Relaxed point defects in YRh4Ge6 (I-42m)

Each is one defect in a periodic cell, named by the atoms that it adds and removes. Nearby atoms may have rearranged, and its site needn't be the most stable one. Unless it was free, the lattice is the bulk crystal's, which may come from another functional.

One interstitial Co atom (CoGe36Rh24Y6), relaxed in r2SCAN with the lattice free:
67
Lattice="6.5493 6.5494 0 6.5483 -6.5484 0 -3.2747 -3.2747 -13.4705" pbc="T T T"
Ge 3.296 -6.556 -13.37
Ge 6.571 -3.282 -13.437
Rh 5.367 -5.342 -12.651
Rh 1.239 -1.226 -12.692
Rh 7.775 -1.222 -12.651
Rh 5.354 1.211 -12.692
Ge 1.133 -5.447 -11.721
Ge -1.089 -1.118 -11.721
Ge 5.438 -1.11 -11.731
Ge 1.155 1.095 -11.731
Ge 2.19 -2.189 -10.751
Ge 4.403 2.175 -10.751
Ge 4.39 -4.378 -10.737
Ge 8.752 -2.185 -10.737
Rh 2.088 -4.488 -9.758
Rh -2.044 -2.077 -9.758
Rh 4.487 -2.081 -9.769
Rh 2.106 2.066 -9.769
Ge 3.296 -6.556 -8.986
Ge 0.022 -3.282 -8.986
Ge 6.571 -3.282 -8.986
Y 0.027 0.005 -8.988
Ge 3.297 -0.007 -8.99
Y 6.566 -0.019 -8.988
Rh 4.497 -4.484 -8.206
Rh 2.09 -2.085 -8.215
Rh 8.645 -2.079 -8.206
Rh 4.503 2.07 -8.215
Ge 2.198 -4.384 -7.222
Ge 4.387 -2.184 -7.238
Ge 2.206 2.17 -7.238
Ge 4.395 4.369 -7.222
Ge 5.459 -5.444 -6.249
Ge 1.121 -1.138 -6.248
Ge 7.682 -1.119 -6.249
Ge 5.472 1.123 -6.248
Rh -1.195 -1.225 -5.281
Rh 5.354 -1.211 -5.323
Rh 1.239 1.196 -5.323
Rh 7.788 1.211 -5.281
Ge 6.571 -3.282 -4.605
Ge 3.297 -0.007 -4.538
Ge 9.845 -0.007 -4.486
Ge 6.571 3.267 -4.499
Y 3.3 -3.294 -4.402
Y 3.293 3.279 -4.402
Rh 5.362 -5.4 -3.716
Rh 1.186 -1.171 -3.698
Rh 7.779 -1.163 -3.716
Rh 5.407 1.157 -3.698
Ge 7.739 -5.351 -2.806
Ge 5.402 -1.212 -2.806
Ge 7.723 1.145 -2.754
Ge 5.419 5.39 -2.754
Co 6.571 -3.282 -2.253
Ge 2.146 -2.129 -1.75
Ge 4.447 2.114 -1.75
Ge 4.502 -4.45 -1.697
Ge 8.639 -2.114 -1.697
Rh 4.453 -2.071 -0.786
Rh 2.14 2.056 -0.786
Rh 8.682 2.105 -0.807
Rh 4.46 4.429 -0.807
Y 0.032 -0.005 -0.101
Y 6.561 -0.01 -0.101
Ge 3.297 -0.007 -0.016
Ge 6.571 3.267 -0.004
